Relaxed crystal structures

Ti3VO8 (C222), relaxed in r2SCAN+U:
{"group": "C222", "cell": {"a": 5.329, "b": 9.01, "c": 5.727}, "sites": [["Ti", "2a", 0, 0, 0], ["Ti", "4k", 0.25, 0.25, 0.7541], ["V", "2d", 0, 0, 0.5], ["O", "4g", 0, 0.2217, 0], ["O", "4h", 0, 0.2113, 0.5], ["O", "8l", 0.2388, 0.0347, 0.7508]]}

Ti6VO12 (P1), relaxed in r2SCAN+U:
{"group": "P1", "cell": {"a": 5.755, "b": 5.815, "c": 6.103, "alpha": 101.32, "beta": 98.86, "gamma": 99.36}, "sites": [["Ti", "1a", 0, 0, 0], ["Ti", "1a", 0.0829, 0.5642, 0.2551], ["Ti", "1a", 0.3077, 0.1679, 0.5229], ["Ti", "1a", 0.3919, 0.7381, 0.7763], ["Ti", "1a", 0.542, 0.2627, 0.0524], ["Ti", "1a", 0.8473, 0.4709, 0.7167], ["V", "1a", 0.6936, 0.8672, 0.3863], ["O", "1a", 0.0114, 0.9565, 0.3135], ["O", "1a", 0.1066, 0.444, 0.5663], ["O", "1a", 0.1189, 0.6905, 0.9714], ["O", "1a", 0.252, 0.0507, 0.8108], ["O", "1a", 0.2805, 0.2828, 0.2088], ["O", "1a", 0.3761, 0.7785, 0.453], ["O", "1a", 0.5172, 0.4443, 0.8178], ["O", "1a", 0.6082, 0.9493, 0.0679], ["O", "1a", 0.6557, 0.1916, 0.5091], ["O", "1a", 0.7334, 0.5392, 0.2641], ["O", "1a", 0.7875, 0.7903, 0.7099], ["O", "1a", 0.8805, 0.2803, 0.9523]]}

TiV2O6 (Cm), relaxed in r2SCAN+U:
{"group": "Cm", "cell": {"a": 9.202, "b": 3.829, "c": 5.902, "beta": 108.9}, "sites": [["Ti", "2a", 0, 0, 0], ["V", "2a", 0.077, 0, 0.5767], ["V", "2a", 0.726, 0, 0.3418], ["O", "2a", 0.176, 0, 0.8713], ["O", "2a", 0.1883, 0, 0.3442], ["O", "2a", 0.5487, 0, 0.0601], ["O", "2a", 0.59, 0, 0.5251], ["O", "2a", 0.8877, 0, 0.2372], ["O", "2a", 0.8936, 0, 0.6829]]}
